Relaxed point defects in Ga2Te3 (Cc)

Each is one defect in a periodic cell, named by the atoms that it adds and removes. Nearby atoms may have rearranged, and its site needn't be the most stable one. Unless it was free, the lattice is the bulk crystal's, which may come from another functional.

P in place of one Te atom (Ga20PTe29, charge +1), loosely relaxed in r2SCAN+rVV10:
50
Lattice="-9.5476 0 6.8385 -8.5289 -6.317 -6.8104 8.5289 -6.317 6.8104" pbc="T T T"
Ga -9.794 -7.353 -3.519
Te -5.889 -5.279 -1.051
Te -13.148 -5.239 -0.972
Te -9.284 -7.286 -0.877
Te -2.032 -7.314 -0.819
Te -2.298 -3.011 -0.778
Te -5.914 -9.353 -0.735
Te -2.128 -11.682 0.035
Ga -10.773 -5.248 -0.019
Ga -3.552 -5.245 -0.025
Ga -6.936 -3.18 -0.016
Ga -3.431 -9.316 0.177
P -0.58 -11.642 2.093
Te 0.079 -7.425 2.372
Te -14.439 -7.331 2.441
Te -7.172 -7.309 2.399
Te -10.743 -9.602 2.648
Te -10.515 -5.346 2.641
Te -3.249 -5.332 2.635
Te -7.192 -3.362 2.621
Te 0.077 -3.246 2.628
Te -3.732 -1.097 2.569
Te -3.65 -9.516 2.785
Ga -1.02 -9.557 3.294
Ga -8.184 -9.453 3.372
Ga -12.045 -7.385 3.368
Ga 2.422 -7.429 3.41
Ga -11.833 -3.173 3.397
Ga 2.633 -3.15 3.411
Ga -4.847 -7.264 3.457
Ga -4.667 -3.277 3.482
Te -8.199 -5.273 5.837
Te -0.997 -5.295 5.823
Te -0.953 -9.395 5.949
Te -8.192 -9.245 6.043
Te 2.885 -7.295 6.033
Te -7.871 -1.084 5.976
Te -4.352 -7.227 6.07
Te -4.637 -3.034 6.129
Ga -8.998 -11.559 6.843
Ga -5.618 -9.411 6.834
Ga 1.356 -5.263 6.81
Ga -9.302 -3.176 6.824
Ga -2.054 -3.16 6.773
Ga -5.878 -5.237 6.915
Te -2.26 -7.354 9.233
Te -5.867 -9.646 9.459
Te 1.64 -5.334 9.451
Te -5.615 -5.349 9.55
Ga 0.126 -7.41 10.149

P in place of one Te atom (Ga20PTe29, atomic moments summing to 0.5 μB), loosely relaxed in r2SCAN+rVV10:
50
Lattice="-9.5476 0 6.8385 -8.5289 -6.317 -6.8104 8.5289 -6.317 6.8104" pbc="T T T"
Te -8.188 -5.38 -4.146
Ga -9.718 -7.421 -3.399
Te -13.227 -5.245 -0.961
Te -5.98 -5.265 -0.91
Te -9.359 -7.268 -0.757
Te -2.104 -7.262 -0.769
Te -5.974 -9.304 -0.73
Te -2.36 -2.982 -0.727
Ga -0.017 -11.571 0.04
Ga -3.414 -9.437 0.022
Ga -10.847 -5.179 -0.032
Ga -3.603 -5.218 0.028
Ga -7.031 -3.113 0.026
P 0.251 -7.677 2.176
Te -14.368 -7.4 2.447
Te -3.546 -1.088 2.42
Te -7.131 -7.383 2.461
Te -10.509 -5.311 2.623
Te -10.776 -9.62 2.724
Te -3.434 -9.617 2.667
Te -3.224 -5.386 2.665
Te -7.117 -3.301 2.669
Te 0.099 -3.345 2.678
Ga -0.833 -9.381 3.338
Ga 2.255 -7.457 3.311
Ga -12.007 -7.368 3.431
Ga -4.753 -7.431 3.423
Ga 2.66 -3.204 3.433
Ga -8.218 -9.467 3.497
Ga -4.557 -3.214 3.452
Ga -11.8 -3.142 3.461
Te 6.161 -5.253 5.85
Te -8.292 -5.239 5.82
Te -1.084 -5.234 5.922
Te -1.031 -9.271 6.015
Te 2.722 -7.256 5.956
Te -4.437 -7.292 6.075
Te -4.689 -2.992 6.099
Te -8.045 -0.965 6.085
Te -8.316 -9.299 6.206
Ga -5.943 -5.231 6.831
Ga -5.734 -9.462 6.899
Ga 1.29 -5.201 6.866
Ga -9.354 -3.146 6.867
Ga -2.142 -3.1 6.886
Te -2.203 -7.358 9.245
Te -5.831 -9.643 9.533
Te -5.67 -5.421 9.467
Te 1.653 -5.324 9.511
Ga 0.152 -7.397 10.25

P in place of one Te atom (Ga40PTe59, charge -1), relaxed in r2SCAN+rVV10:
100
Lattice="4.9136 -12.6339 6.816 4.9136 12.6339 6.816 -13.1629 -6.317 6.8441" pbc="T T T"
P 0.279 0.969 2.608
Te 0.062 -3.233 2.686
Ga -1.059 -0.836 3.27
Ga -4.538 -3.128 3.423
Ga 2.432 5.194 3.39
Te 2.553 1.043 5.826
Te -8.295 -5.266 5.883
Te -1.071 -5.273 5.88
Te -4.681 1.053 5.885
Te -4.455 -7.282 6.042
Te 2.779 -7.284 6.044
Te -0.838 -0.926 5.975
Te -1.046 3.302 5.98
Te 2.776 5.345 6.035
Te -1.062 -9.288 6.074
Te -4.669 -2.967 6.077
Te 2.547 -2.964 6.075
Ga 1.501 -9.485 6.847
Ga -5.924 -5.2 6.819
Ga 1.305 -5.208 6.808
Ga -2.093 -3.102 6.804
Ga -2.294 1.117 6.805
Ga 1.48 3.157 6.82
Ga 1.3 7.42 6.802
Ga -9.373 -3.147 6.873
Ga 4.876 -11.547 7.104
Te 1.412 -13.64 9.249
Te -2.211 -7.359 9.285
Te 4.968 -7.446 9.308
Te -9.477 -7.313 9.306
Te -5.848 -1.038 9.278
Te 1.384 -1.033 9.265
Te -2.217 5.27 9.251
Te 5.008 5.294 9.267
Te 5.235 0.972 9.444
Te 1.624 7.293 9.443
Te -1.996 -11.666 9.463
Te -9.245 -11.635 9.464
Te -5.844 -9.653 9.506
Te 1.418 -9.676 9.479
Te -5.604 -5.342 9.463
Te 1.622 -5.341 9.451
Te -9.466 -3.363 9.52
Te -2.215 -3.318 9.467
Te 5.004 -3.341 9.488
Te -2.003 0.982 9.455
Te -5.852 2.994 9.529
Te 1.393 2.975 9.479
Ga 4.078 -9.747 10.132
Ga -3.48 -13.737 10.234
Ga -7.101 -7.41 10.23
Ga 0.173 -7.447 10.212
Ga -3.475 -1.092 10.222
Ga 3.75 -1.098 10.22
Ga 3.955 3.162 10.242
Ga 0.147 5.219 10.212
Ga -3.278 -9.482 10.262
Ga -10.54 -9.448 10.261
Ga -6.905 -3.165 10.263
Ga 0.34 -3.162 10.255
Ga -3.283 3.162 10.262
Te -7.008 -11.596 12.696
Te -3.377 -5.257 12.685
Te 3.836 -5.275 12.685
Te -7.009 1.042 12.708
Te 0.237 1.04 12.695
Te 7.531 1.073 12.668
Te -3.157 -13.604 12.876
Te -3.385 -9.293 12.913
Te -6.764 -7.285 12.874
Te 0.459 -7.286 12.862
Te -6.99 -2.977 12.918
Te 0.229 -2.97 12.91
Te 7.465 -2.972 12.898
Te -3.154 -0.954 12.864
Te 4.09 -0.963 12.857
Te -3.383 3.36 12.914
Te -6.807 5.378 12.928
Te -7.018 -15.655 12.979
Ga -4.639 -11.535 13.642
Ga -8.252 -5.215 13.643
Ga -1.013 -5.215 13.649
Ga -4.638 1.117 13.638
Ga 2.611 1.109 13.636
Ga -8.056 -9.466 13.679
Ga -0.826 -9.462 13.688
Ga -4.429 -3.136 13.689
Ga 2.795 -3.14 13.666
Ga -8.043 3.177 13.702
Ga -0.822 3.169 13.671
Te -4.538 -7.369 16.097
Te -0.947 -1.066 16.126
Te -4.332 -11.678 16.282
Te -0.702 -5.348 16.292
Te -4.541 -3.332 16.338
Te 2.71 -3.33 16.319
Ga -5.597 -9.486 17.097
Ga -2.19 -7.4 17.109
Ga -5.788 -1.088 17.068
Ga -1.985 -3.186 17.153
